Relaxed structures from a DFT study of Si on In's site at the P core of the 90° Shockley partial in InP (F-43m)

They can include metastable forms and reference structures, such as a clean host or a free molecule. Learned potentials proposed many of the starting structures, and made any amorphous part.

The defect in the dipole's cell (In287P288Si, charge +1), relaxed in r2SCAN:
576
Lattice="20.4103 -20.5032 0.021 22.9027 20.5032 -0.0398 0 0 16.707" pbc="T T T"
P 11.435 -10.662 0.022
P 21.13 -7.516 0.002
P 28.301 -7.264 0.001
In 23.541 -6.462 -0.001
In 8.95 -6.361 0.016
In 30.705 -6.431 0.023
P 23.672 -3.892 -0.004
P 30.78 -3.865 0.01
P 37.691 -3.932 -0.001
P 8.85 -3.806 0.014
In 3.962 -2.975 0.006
In 18.932 -3.002 -0.003
P 19.369 -0.472 -0.009
In 1.105 0.423 0.002
In 8.182 0.407 0.033
P 22.075 2.981 -0.011
P 36.898 2.959 -0.007
In 17.378 3.891 -0.006
In 24.491 3.864 -0.013
P 17.442 6.436 0.004
P 24.603 6.418 -0.006
P 31.891 6.364 0.039
In 19.833 7.277 -0.005
In 27.022 7.268 0
In 34.313 7.258 -0.007
P 12.64 9.789 -0.014
P 19.841 9.828 0.003
P 27.058 9.829 -0.006
In 15.038 10.62 0.032
In 22.236 10.691 -0.01
In 29.477 10.689 0.008
P 22.183 13.25 -0.015
P 29.441 13.251 -0.015
In 17.39 14.021 -0.004
In 24.587 14.106 -0.021
In 19.636 17.491 -0.032
P 3.53 -0.435 0.065
In 31.87 3.784 0.112
P 15.003 13.17 0.087
In 14.543 0.593 0.195
In 33.184 -3.087 0.287
P 33.933 -0.614 0.9
In 12.053 0.596 1.463
P 36.006 -0.625 1.738
P 22.17 -10.6 1.889
P 12.752 -3.714 1.928
In 22.29 -13.217 2.044
In 24.651 -9.803 2.04
In 12.67 -6.289 2.03
P 30.053 -0.496 2.007
In 25.391 0.442 1.988
In 40.844 0.448 2.038
P 11.423 3.04 2.012
In 6.756 3.894 2.031
In 13.786 3.94 2.046
In 9.067 7.279 2.029
In 23.222 17.511 2.05
P 22.837 20.06 2.047
P 17.622 -17.502 2.089
In 20.033 -16.658 2.095
P 19.907 -14.096 2.101
P 27.082 -14.06 2.069
In 15.044 -13.257 2.096
P 15.096 -10.677 2.07
P 29.439 -10.681 2.079
In 31.854 -9.902 2.09
In 10.225 -9.756 2.115
In 17.526 -9.803 2.091
P 31.841 -7.363 2.093
P 17.512 -7.251 2.094
P 24.718 -7.261 2.094
P 10.233 -7.171 2.102
In 19.947 -6.469 2.088
In 27.127 -6.416 2.084
P 20.116 -3.905 2.071
P 27.223 -3.862 2.077
P 5.221 -3.811 2.106
In 36.514 -3.141 2.101
In 22.526 -2.982 2.076
In 29.623 -3.036 2.093
In 7.644 -2.909 2.141
In 15.276 -2.923 2.059
P 15.906 -0.441 2.117
P 22.952 -0.444 2.053
In 4.779 0.434 2.132
In 18.282 0.413 2.105
P 4.387 2.986 2.072
P 18.51 2.97 2.082
P 25.713 2.988 2.061
In 35.551 3.729 2.078
In 20.901 3.848 2.082
In 28.166 3.827 2.071
P 35.523 6.328 2.066
P 21.007 6.405 2.085
P 28.249 6.394 2.081
P 13.838 6.474 2.082
In 30.682 7.245 2.131
In 16.246 7.256 2.093
In 23.406 7.278 2.084
P 16.241 9.803 2.116
P 23.438 9.838 2.082
P 30.716 9.826 2.095
In 18.633 10.657 2.094
In 25.849 10.699 2.082
P 18.583 13.21 2.094
P 25.812 13.261 2.072
In 20.969 14.083 2.076
In 28.227 14.131 2.077
P 20.835 16.641 2.057
In 34.225 -6.542 2.222
P 33.041 2.889 2.249
P 7.233 -0.37 2.252
P 34.165 -4.002 2.408
In 32.357 0.419 2.651
P 12.318 -0.416 3.856
In 28.834 0.433 4.038
In 37.08 0.425 3.991
P 23.48 -14.059 4.148
P 25.796 -10.691 4.142
In 21.065 -9.814 4.135
P 13.865 -7.181 4.147
In 11.642 -2.879 4.089
P 26.449 -0.436 4.13
P 39.56 -0.438 4.054
P 14.922 2.972 4.12
P 36.847 2.97 4.149
P 7.871 3.11 4.143
In 39.285 3.835 4.132
In 10.264 3.94 4.111
P 10.252 6.483 4.121
P 24.436 16.65 4.142
In 19.635 17.523 4.133
P 21.224 -17.513 4.182
In 23.614 -16.631 4.169
P 16.272 -14.107 4.181
In 18.688 -13.257 4.189
In 25.89 -13.244 4.163
P 11.448 -10.673 4.186
P 18.676 -10.696 4.182
In 28.213 -9.871 4.153
In 13.866 -9.763 4.157
P 21.149 -7.27 4.18
P 28.24 -7.33 4.174
In 30.657 -6.595 4.186
In 16.308 -6.36 4.189
In 23.552 -6.391 4.183
In 9.03 -6.23 4.194
P 30.637 -4.071 4.165
P 37.7 -3.907 4.203
P 16.437 -3.803 4.185
P 23.689 -3.842 4.169
P 9.065 -3.624 4.2
In 3.937 -2.987 4.186
In 18.913 -2.999 4.161
In 26.095 -2.979 4.165
P 19.373 -0.465 4.223
P 3.534 -0.442 4.174
In 1.132 0.435 4.15
In 14.715 0.401 4.195
In 21.797 0.426 4.171
P 22.092 2.978 4.162
P 29.362 2.952 4.182
In 17.313 3.822 4.162
In 24.507 3.855 4.153
P 17.408 6.381 4.181
P 24.62 6.418 4.164
P 31.889 6.358 4.241
In 19.803 7.244 4.173
In 34.319 7.243 4.16
In 12.652 7.285 4.17
In 27.038 7.283 4.165
P 12.632 9.826 4.177
P 19.826 9.801 4.178
P 27.086 9.852 4.164
In 15.045 10.607 4.213
In 22.222 10.674 4.171
In 29.508 10.738 4.175
P 22.173 13.233 4.164
P 29.511 13.319 4.159
In 17.391 14.039 4.188
In 24.575 14.093 4.158
In 31.855 3.778 4.331
P 15.023 13.148 4.264
In 8.357 0.59 4.381
In 32.925 -3.127 4.487
P 32.254 -0.636 5.127
In 10.842 0.591 5.652
P 30.176 -0.63 5.949
P 36.119 -0.505 6.136
In 40.814 0.428 6.146
P 22.263 -10.685 6.231
P 29.417 -10.676 6.249
In 29.586 -3.123 6.24
In 25.363 0.465 6.247
P 4.366 3.007 6.247
P 11.426 3.041 6.176
In 20.893 3.833 6.246
In 13.819 3.855 6.224
In 28.134 3.86 6.244
P 13.83 6.412 6.241
In 9.055 7.279 6.217
P 25.804 13.244 6.244
In 20.969 14.09 6.249
In 28.217 14.109 6.242
P 20.831 16.651 6.225
In 23.219 17.522 6.227
P 22.846 20.075 6.192
P 17.595 -17.521 6.262
In 20.011 -16.666 6.269
P 19.898 -14.107 6.273
P 27.065 -14.055 6.268
In 15.069 -13.223 6.27
In 22.301 -13.244 6.263
P 15.058 -10.657 6.255
In 31.831 -9.881 6.284
In 10.233 -9.762 6.275
In 17.477 -9.811 6.271
In 24.663 -9.824 6.254
P 17.532 -7.256 6.257
P 24.708 -7.273 6.266
P 31.837 -7.34 6.299
P 10.235 -7.176 6.277
In 19.951 -6.404 6.27
In 27.111 -6.444 6.267
In 12.673 -6.297 6.263
P 20.112 -3.855 6.254
P 27.192 -3.893 6.263
P 5.2 -3.84 6.264
P 12.746 -3.714 6.268
In 36.503 -3.055 6.275
In 22.531 -2.972 6.26
In 7.61 -2.913 6.265
In 15.251 -2.912 6.299
P 6.984 -0.424 6.314
P 22.959 -0.438 6.262
In 4.617 0.442 6.292
In 18.13 0.412 6.299
P 18.49 2.959 6.251
P 25.695 3.007 6.253
In 35.636 3.844 6.279
In 6.747 3.895 6.254
P 21.003 6.394 6.257
P 28.24 6.419 6.262
P 35.557 6.405 6.254
In 16.229 7.235 6.273
In 23.406 7.265 6.251
In 30.67 7.272 6.305
P 16.234 9.786 6.3
P 23.437 9.826 6.256
P 30.715 9.845 6.267
In 18.629 10.641 6.267
In 25.849 10.684 6.253
P 18.59 13.194 6.266
In 34.232 -6.536 6.367
P 15.665 -0.379 6.415
P 33.219 2.94 6.431
P 34.186 -3.991 6.484
In 33.843 0.464 6.823
P 10.569 -0.432 8.028
In 29.134 0.44 8.192
In 37.357 0.399 8.169
In 25.884 -13.197 8.346
P 25.852 -10.648 8.349
In 28.261 -9.819 8.346
P 13.897 -7.229 8.328
In 16.332 -6.392 8.35
P 16.488 -3.843 8.345
P 23.699 -3.835 8.349
In 26.105 -2.953 8.343
In 11.271 -2.9 8.259
P 19.371 -0.46 8.345
P 39.742 -0.458 8.279
P 26.647 -0.428 8.261
In 21.771 0.441 8.33
P 36.874 2.933 8.346
P 7.92 2.991 8.322
P 22.077 2.988 8.343
P 29.395 2.98 8.311
P 15.003 3.101 8.334
In 39.286 3.848 8.324
In 10.284 3.897 8.274
In 17.384 3.882 8.348
In 24.492 3.868 8.34
P 10.239 6.446 8.3
P 24.605 6.422 8.347
In 12.646 7.247 8.325
In 19.834 7.274 8.349
In 34.308 7.255 8.347
P 12.624 9.79 8.339
P 27.064 9.831 8.348
In 22.237 10.691 8.344
P 22.183 13.25 8.338
P 29.444 13.251 8.339
In 17.386 14.018 8.35
In 24.587 14.107 8.332
P 24.455 16.666 8.315
In 19.634 17.488 8.322
P 21.212 -17.52 8.357
In 23.606 -16.649 8.361
P 16.276 -14.095 8.361
P 23.497 -14.085 8.357
In 18.692 -13.243 8.36
P 11.423 -10.665 8.376
P 18.678 -10.681 8.358
In 13.845 -9.796 8.352
In 21.088 -9.824 8.356
P 21.144 -7.267 8.356
P 28.3 -7.265 8.354
In 8.953 -6.362 8.369
In 23.549 -6.391 8.353
In 30.701 -6.432 8.376
P 30.78 -3.865 8.363
P 37.688 -3.936 8.352
P 8.852 -3.806 8.368
In 3.963 -2.968 8.359
In 18.931 -2.989 8.35
P 3.532 -0.426 8.418
In 1.104 0.427 8.355
In 8.179 0.413 8.387
P 17.445 6.428 8.357
P 31.887 6.364 8.392
In 27.026 7.27 8.353
P 19.841 9.826 8.357
In 15.026 10.617 8.385
In 29.485 10.689 8.361
P 14.999 13.167 8.441
In 14.548 0.589 8.548
In 31.869 3.784 8.466
In 33.184 -3.09 8.641
P 33.931 -0.618 9.256
In 12.055 0.596 9.812
P 36.003 -0.632 10.096
P 12.758 -3.717 10.282
In 25.392 0.45 10.344
P 17.619 -17.51 10.441
In 20.028 -16.653 10.445
P 19.908 -14.097 10.442
P 27.065 -14.05 10.424
In 15.027 -13.267 10.449
In 22.309 -13.234 10.449
P 15.042 -10.687 10.448
P 29.416 -10.676 10.441
In 31.836 -9.903 10.446
In 17.462 -9.821 10.441
In 24.672 -9.816 10.446
P 31.837 -7.364 10.447
P 24.722 -7.264 10.436
In 19.942 -6.405 10.437
In 27.122 -6.416 10.436
In 12.674 -6.294 10.383
P 27.228 -3.86 10.428
In 22.526 -2.963 10.43
In 29.625 -3.036 10.448
In 15.283 -2.926 10.413
P 30.053 -0.496 10.36
P 22.952 -0.427 10.412
In 40.843 0.443 10.392
P 4.375 3.002 10.434
P 11.422 3.04 10.361
P 18.513 2.964 10.44
P 25.714 2.995 10.416
In 35.543 3.721 10.433
In 20.902 3.847 10.439
In 28.168 3.83 10.427
In 6.746 3.904 10.386
In 13.786 3.94 10.397
P 35.508 6.319 10.423
P 21.008 6.404 10.44
P 28.25 6.396 10.436
P 13.837 6.474 10.431
In 9.053 7.284 10.384
In 16.245 7.253 10.443
In 23.408 7.279 10.438
P 23.44 9.838 10.435
In 18.631 10.656 10.445
In 25.851 10.7 10.434
P 18.582 13.21 10.447
P 25.813 13.262 10.425
In 20.968 14.082 10.429
In 28.228 14.132 10.429
P 20.835 16.64 10.411
In 23.222 17.511 10.402
P 22.837 20.059 10.4
P 22.271 -10.676 10.478
In 10.231 -9.757 10.476
P 17.519 -7.258 10.452
P 10.236 -7.172 10.457
P 20.105 -3.851 10.451
P 5.221 -3.81 10.458
In 36.511 -3.147 10.456
In 7.643 -2.907 10.493
P 15.909 -0.443 10.472
In 4.775 0.447 10.487
In 18.287 0.405 10.47
In 30.683 7.246 10.487
P 16.239 9.8 10.465
P 30.72 9.827 10.453
In 34.221 -6.546 10.576
P 7.228 -0.367 10.604
P 33.035 2.886 10.604
P 34.162 -4.006 10.763
In 32.355 0.417 11.006
P 12.318 -0.416 12.205
In 37.081 0.425 12.345
In 11.642 -2.879 12.439
P 39.561 -0.438 12.411
In 28.834 0.433 12.392
P 21.224 -17.513 12.532
P 16.273 -14.107 12.532
In 18.688 -13.257 12.521
In 25.89 -13.245 12.533
P 18.676 -10.696 12.527
In 28.213 -9.871 12.538
In 13.866 -9.763 12.541
P 21.149 -7.27 12.522
P 28.24 -7.331 12.528
P 13.865 -7.181 12.508
In 30.657 -6.595 12.542
In 16.308 -6.36 12.529
In 23.551 -6.391 12.513
In 9.03 -6.23 12.546
P 30.637 -4.071 12.522
P 16.437 -3.803 12.547
P 23.689 -3.842 12.518
In 3.937 -2.987 12.536
In 18.913 -2.999 12.549
In 26.095 -2.979 12.512
P 3.534 -0.442 12.527
P 26.449 -0.436 12.483
In 1.132 0.435 12.504
In 14.714 0.401 12.546
In 21.797 0.427 12.535
P 14.922 2.972 12.471
P 22.092 2.978 12.522
P 29.363 2.952 12.538
P 36.848 2.97 12.503
P 7.872 3.109 12.491
In 17.314 3.821 12.516
In 39.285 3.835 12.481
In 10.265 3.939 12.461
In 24.508 3.855 12.51
P 17.409 6.381 12.532
P 24.62 6.418 12.519
P 10.252 6.482 12.469
In 19.803 7.244 12.526
In 34.319 7.243 12.521
In 12.652 7.286 12.52
In 27.039 7.283 12.52
P 12.632 9.826 12.525
P 19.826 9.801 12.529
P 27.086 9.852 12.519
In 22.222 10.675 12.523
In 29.508 10.738 12.529
P 22.173 13.233 12.517
P 29.51 13.319 12.512
In 17.391 14.039 12.542
In 24.575 14.093 12.51
P 24.436 16.65 12.495
In 19.635 17.523 12.487
In 23.614 -16.63 12.551
P 23.479 -14.058 12.564
P 11.448 -10.673 12.557
P 25.797 -10.692 12.559
In 21.065 -9.813 12.571
P 37.7 -3.906 12.559
P 9.065 -3.624 12.551
P 19.373 -0.465 12.6
P 31.889 6.358 12.599
In 15.046 10.607 12.563
P 15.023 13.148 12.617
In 8.357 0.59 12.731
In 31.856 3.779 12.687
In 32.925 -3.128 12.843
P 32.253 -0.636 13.483
In 10.842 0.59 14.003
P 30.174 -0.631 14.303
P 36.124 -0.497 14.494
In 40.815 0.432 14.501
P 11.429 3.039 14.526
P 22.846 20.076 14.545
P 17.599 -17.513 14.615
In 20.017 -16.671 14.619
P 19.896 -14.105 14.615
P 27.081 -14.066 14.624
In 15.086 -13.214 14.623
P 29.44 -10.681 14.611
P 15.113 -10.647 14.633
In 31.849 -9.879 14.64
In 10.227 -9.76 14.636
In 17.541 -9.794 14.622
P 24.704 -7.271 14.607
P 10.232 -7.174 14.632
P 17.525 -7.248 14.614
In 19.956 -6.468 14.618
In 27.115 -6.445 14.619
In 12.668 -6.292 14.616
P 20.123 -3.909 14.634
P 27.187 -3.896 14.613
P 5.2 -3.841 14.616
P 12.741 -3.711 14.621
In 29.582 -3.124 14.595
In 22.532 -2.99 14.614
In 36.506 -3.048 14.631
In 7.61 -2.916 14.617
P 22.959 -0.454 14.621
In 4.619 0.428 14.648
In 25.363 0.457 14.603
P 4.378 2.991 14.609
P 18.487 2.965 14.609
P 25.694 3 14.609
In 20.891 3.834 14.603
In 6.757 3.885 14.609
In 13.82 3.856 14.575
In 28.133 3.858 14.599
In 35.644 3.852 14.633
P 13.832 6.413 14.591
P 21.002 6.395 14.612
P 28.238 6.417 14.617
P 35.572 6.414 14.611
In 16.23 7.238 14.623
In 9.068 7.274 14.572
In 23.404 7.265 14.605
P 16.237 9.789 14.65
P 23.435 9.825 14.609
P 30.711 9.845 14.625
In 18.632 10.643 14.619
In 25.846 10.683 14.606
P 18.591 13.195 14.62
P 25.803 13.244 14.597
In 20.97 14.091 14.602
In 28.216 14.108 14.594
P 20.831 16.652 14.579
In 23.22 17.522 14.58
In 22.281 -13.227 14.669
In 24.643 -9.811 14.659
P 31.841 -7.339 14.653
In 34.235 -6.533 14.721
In 15.245 -2.908 14.652
P 6.988 -0.427 14.666
In 18.123 0.419 14.663
In 30.669 7.272 14.661
P 22.162 -10.607 14.819
P 34.189 -3.987 14.839
P 15.659 -0.376 14.77
P 33.226 2.945 14.786
In 33.844 0.467 15.175
P 10.572 -0.431 16.38
In 29.126 0.432 16.546
In 37.363 0.418 16.523
In 11.267 -2.898 16.612
P 26.638 -0.45 16.615
P 39.743 -0.453 16.633
In 10.293 3.892 16.627
P 21.215 -17.52 16.71
In 23.613 -16.666 16.715
P 23.518 -14.097 16.71
P 16.325 -14.044 16.715
In 18.759 -13.213 16.714
In 25.907 -13.21 16.699
P 25.875 -10.66 16.703
P 18.916 -10.592 16.711
In 13.858 -9.792 16.706
Si 21.096 -9.826 16.709
In 28.284 -9.817 16.699
P 13.892 -7.225 16.681
In 16.322 -6.383 16.703
P 16.483 -3.838 16.699
In 26.086 -2.982 16.696
In 21.77 0.434 16.683
P 7.93 2.984 16.676
P 29.394 2.974 16.665
P 15 3.105 16.687
In 39.312 3.882 16.678
P 10.252 6.441 16.654
In 12.656 7.246 16.679
P 24.453 16.664 16.668
